Relaxed point defects in SrNbO3 (Pnma)

Each is one defect in a periodic cell, named by the atoms that it adds and removes. Nearby atoms may have rearranged, and its site needn't be the most stable one. Unless it was free, the lattice is the bulk crystal's, which may come from another functional.

One interstitial P atom (Nb16O48PSr16, net moment 0.9 μB), relaxed in r2SCAN with the lattice free:
81
Lattice="11.4358 0 0.0346 -5.7005 8.0626 5.7063 22.8715 -16.1252 0.0693" pbc="T T T"
Nb 11.404 -0.032 0.036
Nb 22.84 -12.083 0.071
Nb 22.869 -8.095 0.102
Sr 14.391 -6.057 0.136
O 17.202 -6.057 0.08
Nb 11.433 -4.02 0.067
Nb 5.605 0.141 0.122
Nb 28.476 -12.256 0.191
O 11.552 -6.057 0.163
O 24.329 -12.122 1.447
O 7.155 -3.948 1.42
O 4.288 -0.685 1.443
O 1.458 0.007 1.378
P 4.288 2.005 1.445
O 21.44 -12.098 1.492
O 27.16 -11.429 1.512
O 18.591 -8.167 1.455
O 24.288 -8.17 1.544
O 15.722 -8.089 1.475
O 21.44 -8.06 1.493
O 10.004 -4.054 1.458
O 15.722 -4.026 1.475
O 12.852 -3.944 1.51
O 7.116 0.009 1.517
O 10.004 -0.017 1.458
O 29.988 -12.124 1.586
Sr 17.059 -6.057 2.82
O 19.9 -6.057 2.797
Nb 2.975 0.141 2.767
Nb 2.975 3.87 2.767
Nb 20.047 -12.083 2.921
Sr 28.578 -10.071 2.949
Nb 20.017 -8.095 2.891
Sr 11.467 -6.057 2.905
O 14.246 -6.057 2.875
Nb 8.581 -4.02 2.856
Nb 14.265 -3.992 2.939
O 8.628 -2.027 2.919
Sr 17.142 -2.044 2.914
Nb 8.612 -0.032 2.886
O 8.65 2.005 2.909
Sr 11.421 2.005 2.91
O 20.064 -10.087 2.953
Sr 22.991 -10.098 3.031
Nb 25.701 -8.123 2.974
Sr 11.555 -2.016 2.996
O 14.266 -1.997 3.03
O 25.702 -10.118 3.065
O 2.367 2.005 3.328
Sr 6.16 2.005 3.341
O 18.516 -8.105 4.274
O 15.701 -4.069 4.348
O 18.516 -4.01 4.274
O 12.904 -0.125 4.32
O 10.057 0.012 4.308
O 4.369 0.104 4.279
O 4.369 3.907 4.279
O -1.379 3.998 4.274
O 1.469 4.135 4.286
O 24.289 -8.187 4.385
O 21.387 -7.961 4.381
O 27.137 -8.046 4.382
O 21.387 -4.154 4.381
O 12.853 -3.928 4.351
O 7.241 -0.039 4.397
O 7.241 4.05 4.397
Sr 19.591 -6.057 5.322
O 23.383 -6.057 5.337
O 11.487 -2.056 5.636
Sr 2.761 6.046 5.637
O 0.051 6.066 5.602
Sr 8.605 -2.008 5.748
Sr 14.197 -2.035 5.671
O 17.12 -2.025 5.743
Nb 11.485 -0.06 5.724
Nb 0.049 4.071 5.69
O 5.684 6.035 5.708
Sr 8.605 6.019 5.748
Sr 14.33 -6.057 5.751
O 17.104 -6.057 5.756
Sr 14.282 2.005 5.76
